Relaxed structures from a DFT study of dmbd adsorbed on Ru(0001)

They can include metastable forms and reference structures, such as a clean host or a free molecule. Learned potentials proposed many of the starting structures, and made any amorphous part.

A slab (C6H10Ru64), relaxed in rev-vdW-DF2 with the first 32 atoms held:
80
Lattice="10.8425 0 0 -5.4212 9.3898 0 0 0 25" pbc="T T F"
Ru 0 1.565 6
Ru 2.711 1.565 6
Ru 5.421 1.565 6
Ru 8.132 1.565 6
Ru -1.355 3.912 6
Ru 1.355 3.912 6
Ru 4.066 3.912 6
Ru 6.777 3.912 6
Ru -2.711 6.26 6
Ru 0 6.26 6
Ru 2.711 6.26 6
Ru 5.421 6.26 6
Ru -4.066 8.607 6
Ru -1.355 8.607 6
Ru 1.355 8.607 6
Ru 4.066 8.607 6
Ru 1.355 0.783 8.138
Ru 4.066 0.783 8.138
Ru 6.777 0.783 8.138
Ru 9.487 0.783 8.138
Ru 0 3.13 8.138
Ru 2.711 3.13 8.138
Ru 5.421 3.13 8.138
Ru 8.132 3.13 8.138
Ru -1.355 5.477 8.138
Ru 1.355 5.477 8.138
Ru 4.066 5.477 8.138
Ru 6.777 5.477 8.138
Ru -2.711 7.825 8.138
Ru 0 7.825 8.138
Ru 2.711 7.825 8.138
Ru 5.421 7.825 8.138
Ru -0.001 1.563 10.246
Ru -1.347 8.601 10.23
Ru 2.73 1.555 10.273
Ru 5.423 1.561 10.269
Ru 8.139 1.559 10.274
Ru -1.345 3.911 10.279
Ru 1.361 3.913 10.267
Ru 4.085 3.915 10.266
Ru 6.78 3.91 10.277
Ru -2.707 6.241 10.267
Ru 0.01 6.26 10.274
Ru 2.721 6.253 10.261
Ru 5.425 6.263 10.274
Ru -4.063 8.609 10.276
Ru 1.355 8.603 10.271
Ru 4.084 8.611 10.266
Ru 6.811 0.795 12.324
Ru 9.469 0.764 12.327
Ru -0.011 3.143 12.336
Ru 5.442 3.14 12.328
Ru 8.124 3.131 12.33
Ru 2.712 3.172 12.343
Ru -1.344 5.44 12.324
Ru 1.355 5.518 12.323
Ru 4.073 5.494 12.329
Ru 6.778 5.467 12.329
Ru -2.723 7.794 12.336
Ru 0.027 7.82 12.343
Ru 2.719 7.825 12.325
Ru 5.407 7.822 12.332
Ru 1.375 0.807 12.43
Ru 4.087 0.765 12.436
C 1.582 2.254 14.129
C -1.552 8.705 14.103
H 2.431 3.031 14.248
H -2.408 7.933 14.223
C 3.473 0.659 14.505
C 1.987 0.907 14.506
H 0.679 2.67 14.615
H -0.647 8.273 14.581
H 0.08 0.389 15.399
H 5.378 1.147 15.419
H 4.214 2.485 15.435
H -4.157 8.458 15.428
C 1.148 0.158 15.52
C 4.312 1.394 15.53
H 1.451 0.445 16.545
H 3.994 1.112 16.552

A slab (C6H10Ru64), relaxed in rev-vdW-DF2 with the first 32 atoms held:
80
Lattice="10.8425 0 0 -5.4212 9.3898 0 0 0 25" pbc="T T F"
Ru 0 1.565 6
Ru 2.711 1.565 6
Ru 5.421 1.565 6
Ru 8.132 1.565 6
Ru -1.355 3.912 6
Ru 1.355 3.912 6
Ru 4.066 3.912 6
Ru 6.777 3.912 6
Ru -2.711 6.26 6
Ru 0 6.26 6
Ru 2.711 6.26 6
Ru 5.421 6.26 6
Ru -4.066 8.607 6
Ru -1.355 8.607 6
Ru 1.355 8.607 6
Ru 4.066 8.607 6
Ru 1.355 0.783 8.138
Ru 4.066 0.783 8.138
Ru 6.777 0.783 8.138
Ru 9.487 0.783 8.138
Ru 0 3.13 8.138
Ru 2.711 3.13 8.138
Ru 5.421 3.13 8.138
Ru 8.132 3.13 8.138
Ru -1.355 5.477 8.138
Ru 1.355 5.477 8.138
Ru 4.066 5.477 8.138
Ru 6.777 5.477 8.138
Ru -2.711 7.825 8.138
Ru 0 7.825 8.138
Ru 2.711 7.825 8.138
Ru 5.421 7.825 8.138
Ru 0.002 1.566 10.223
Ru 2.715 1.552 10.267
Ru 5.435 1.562 10.269
Ru 8.141 1.557 10.273
Ru -1.36 3.922 10.263
Ru 1.371 3.902 10.276
Ru 4.066 3.905 10.275
Ru 6.786 3.906 10.272
Ru -2.696 6.26 10.275
Ru 0.012 6.257 10.274
Ru 2.721 6.253 10.265
Ru 5.428 6.258 10.278
Ru -4.059 8.612 10.271
Ru -1.344 8.601 10.275
Ru 1.364 8.603 10.261
Ru 4.074 8.609 10.27
Ru 4.106 0.76 12.335
Ru 6.806 0.777 12.321
Ru 9.478 0.767 12.349
Ru 5.461 3.141 12.315
Ru 8.106 3.141 12.323
Ru -0.021 3.151 12.328
Ru -1.348 5.484 12.328
Ru 1.352 5.494 12.322
Ru 4.091 5.498 12.327
Ru 6.784 5.482 12.329
Ru -2.706 7.8 12.324
Ru 0.018 7.817 12.329
Ru 2.709 7.822 12.331
Ru 5.424 7.795 12.325
Ru 1.365 0.78 12.409
Ru 2.743 3.156 12.445
C 0.174 1.671 14.086
H -0.01 2.791 14.262
H 4.256 0.606 14.507
H 10.142 1.131 14.516
C 1.478 1.175 14.527
C 2.622 2.111 14.578
C 2.491 3.533 14.604
H 1.525 3.993 14.834
H 4.745 2.263 15.01
H 3.344 4.093 14.996
C 3.93 1.53 15.059
H -4.8 8.718 15.247
H -3.03 8.731 15.294
C -3.924 9.355 15.439
H 3.832 1.186 16.106
H 1.468 0.283 16.499

A slab (C6H10Ru64), relaxed in rev-vdW-DF2 with the first 32 atoms held:
80
Lattice="10.8425 0 0 -5.4212 9.3898 0 0 0 25" pbc="T T F"
Ru 0 1.565 6
Ru 2.711 1.565 6
Ru 5.421 1.565 6
Ru 8.132 1.565 6
Ru -1.355 3.912 6
Ru 1.355 3.912 6
Ru 4.066 3.912 6
Ru 6.777 3.912 6
Ru -2.711 6.26 6
Ru 0 6.26 6
Ru 2.711 6.26 6
Ru 5.421 6.26 6
Ru -4.066 8.607 6
Ru -1.355 8.607 6
Ru 1.355 8.607 6
Ru 4.066 8.607 6
Ru 1.355 0.783 8.138
Ru 4.066 0.783 8.138
Ru 6.777 0.783 8.138
Ru 9.487 0.783 8.138
Ru 0 3.13 8.138
Ru 2.711 3.13 8.138
Ru 5.421 3.13 8.138
Ru 8.132 3.13 8.138
Ru -1.355 5.477 8.138
Ru 1.355 5.477 8.138
Ru 4.066 5.477 8.138
Ru 6.777 5.477 8.138
Ru -2.711 7.825 8.138
Ru 0 7.825 8.138
Ru 2.711 7.825 8.138
Ru 5.421 7.825 8.138
Ru 0.015 1.557 10.265
Ru 2.72 1.559 10.268
Ru 5.433 1.563 10.263
Ru 8.134 1.558 10.258
Ru -1.348 3.909 10.266
Ru 1.366 3.908 10.277
Ru 4.066 3.911 10.282
Ru 6.785 3.905 10.268
Ru -2.703 6.247 10.263
Ru 0.007 6.257 10.274
Ru 2.719 6.257 10.277
Ru 5.436 6.258 10.276
Ru -4.061 8.603 10.265
Ru -1.345 8.607 10.262
Ru 1.359 8.615 10.273
Ru 4.075 8.595 10.266
Ru 1.401 0.765 12.328
Ru 4.041 0.76 12.315
Ru 9.542 0.771 12.335
Ru 0.029 3.124 12.346
Ru 2.692 3.125 12.323
Ru 5.396 3.15 12.344
Ru -1.345 5.515 12.324
Ru 1.369 5.486 12.331
Ru 4.068 5.494 12.33
Ru 6.784 5.506 12.324
Ru -2.708 7.822 12.327
Ru -0.009 7.802 12.325
Ru 2.713 7.795 12.321
Ru 5.429 7.815 12.33
Ru 6.776 0.749 12.409
Ru 8.155 3.125 12.395
C 9.376 2.288 14.116
H 9.513 1.178 14.324
H 5.286 3.535 14.396
H -0.575 2.812 14.53
C 8.091 2.863 14.53
C 6.96 0.573 14.586
C 6.907 2.002 14.582
H 7.898 0.075 14.849
H 6.077 0.062 14.98
H 4.787 1.919 15.04
C 5.611 2.642 15.012
H -1.824 4.715 15.142
H 7.249 4.766 15.203
C 8.122 4.118 15.374
H 5.719 3.089 16.017
H 8.152 3.858 16.45

A slab (C6H10Ru64), relaxed in rev-vdW-DF2 with the first 32 atoms held:
80
Lattice="10.8425 0 0 -5.4212 9.3898 0 0 0 25" pbc="T T F"
Ru 0 1.565 6
Ru 2.711 1.565 6
Ru 5.421 1.565 6
Ru 8.132 1.565 6
Ru -1.355 3.912 6
Ru 1.355 3.912 6
Ru 4.066 3.912 6
Ru 6.777 3.912 6
Ru -2.711 6.26 6
Ru 0 6.26 6
Ru 2.711 6.26 6
Ru 5.421 6.26 6
Ru -4.066 8.607 6
Ru -1.355 8.607 6
Ru 1.355 8.607 6
Ru 4.066 8.607 6
Ru 1.355 0.783 8.138
Ru 4.066 0.783 8.138
Ru 6.777 0.783 8.138
Ru 9.487 0.783 8.138
Ru 0 3.13 8.138
Ru 2.711 3.13 8.138
Ru 5.421 3.13 8.138
Ru 8.132 3.13 8.138
Ru -1.355 5.477 8.138
Ru 1.355 5.477 8.138
Ru 4.066 5.477 8.138
Ru 6.777 5.477 8.138
Ru -2.711 7.825 8.138
Ru 0 7.825 8.138
Ru 2.711 7.825 8.138
Ru 5.421 7.825 8.138
Ru 0.005 1.558 10.277
Ru 2.72 1.561 10.274
Ru 5.433 1.555 10.262
Ru 8.137 1.559 10.267
Ru -1.353 3.903 10.265
Ru 1.361 3.908 10.264
Ru 4.065 3.914 10.263
Ru 6.784 3.91 10.265
Ru 5.427 6.249 10.275
Ru -2.712 6.257 10.263
Ru 0.006 6.26 10.26
Ru 2.714 6.256 10.268
Ru -4.059 8.599 10.278
Ru -1.335 8.6 10.273
Ru 1.361 8.599 10.264
Ru 4.078 8.608 10.282
Ru 1.367 0.766 12.329
Ru 4.06 0.801 12.323
Ru 6.779 0.816 12.318
Ru 9.501 0.802 12.324
Ru -0.012 3.105 12.349
Ru 2.743 3.107 12.322
Ru 5.422 3.127 12.327
Ru 8.097 3.098 12.329
Ru -1.387 5.434 12.338
Ru 4.094 5.458 12.323
Ru 6.772 5.476 12.331
Ru -2.73 7.835 12.32
Ru 2.75 7.837 12.343
Ru 5.442 7.814 12.33
Ru 1.349 5.46 12.394
Ru -0.021 7.841 12.411
C 0 4.823 14.113
H -1.032 5.26 14.321
H 3.121 7.735 14.403
H 0.009 3.791 14.53
C 1.138 5.65 14.528
C 0.982 7.106 14.581
C -0.282 7.774 14.589
H -1.183 7.212 14.847
C 2.183 7.908 15.014
H -0.282 8.794 14.983
H 1.972 8.984 15.032
H 2.282 3.924 15.144
H 3.202 5.435 15.221
C 2.205 4.997 15.38
H 2.509 7.596 16.023
H 1.952 5.096 16.453

A slab (C6H10Ru64), relaxed in rev-vdW-DF2 with the first 32 atoms held:
80
Lattice="10.8425 0 0 -5.4212 9.3898 0 0 0 25" pbc="T T F"
Ru 0 1.565 6
Ru 2.711 1.565 6
Ru 5.421 1.565 6
Ru 8.132 1.565 6
Ru -1.355 3.912 6
Ru 1.355 3.912 6
Ru 4.066 3.912 6
Ru 6.777 3.912 6
Ru -2.711 6.26 6
Ru 0 6.26 6
Ru 2.711 6.26 6
Ru 5.421 6.26 6
Ru -4.066 8.607 6
Ru -1.355 8.607 6
Ru 1.355 8.607 6
Ru 4.066 8.607 6
Ru 1.355 0.783 8.138
Ru 4.066 0.783 8.138
Ru 6.777 0.783 8.138
Ru 9.487 0.783 8.138
Ru 0 3.13 8.138
Ru 2.711 3.13 8.138
Ru 5.421 3.13 8.138
Ru 8.132 3.13 8.138
Ru -1.355 5.477 8.138
Ru 1.355 5.477 8.138
Ru 4.066 5.477 8.138
Ru 6.777 5.477 8.138
Ru -2.711 7.825 8.138
Ru 0 7.825 8.138
Ru 2.711 7.825 8.138
Ru 5.421 7.825 8.138
Ru 0.004 1.562 10.27
Ru 2.72 1.562 10.284
Ru 5.431 1.556 10.267
Ru 8.135 1.557 10.263
Ru -1.345 3.91 10.263
Ru 1.365 3.909 10.267
Ru 4.074 3.913 10.27
Ru 6.782 3.909 10.265
Ru -2.703 6.251 10.273
Ru 0.011 6.256 10.261
Ru 2.724 6.256 10.257
Ru 5.428 6.254 10.274
Ru -4.063 8.6 10.277
Ru -1.336 8.601 10.28
Ru 1.36 8.599 10.269
Ru 4.082 8.607 10.269
Ru 1.353 0.766 12.331
Ru 4.066 0.798 12.327
Ru 6.777 0.822 12.32
Ru 9.502 0.805 12.319
Ru -0.027 3.093 12.318
Ru 2.73 3.107 12.345
Ru 5.445 3.111 12.328
Ru 8.128 3.121 12.327
Ru -1.389 5.446 12.316
Ru 4.095 5.455 12.347
Ru 6.778 5.476 12.33
Ru -2.726 7.823 12.323
Ru 5.454 7.828 12.328
Ru 2.75 7.859 12.349
Ru 1.347 5.429 12.401
Ru -0.023 7.823 12.402
H 3.348 7.786 14.145
C 2.561 4.882 14.203
H 3.511 5.437 14.427
C 1.285 5.533 14.521
C 1.193 6.998 14.512
H 2.65 3.845 14.586
C -0.07 7.679 14.595
C 2.42 7.803 14.845
H -0.951 7.102 14.887
H 0.351 3.654 15.04
H -0.056 8.686 15.02
H 2.184 8.854 15.048
H -0.777 5.02 15.055
C 0.259 4.726 15.283
H 2.919 7.364 15.729
H 0.414 4.845 16.373
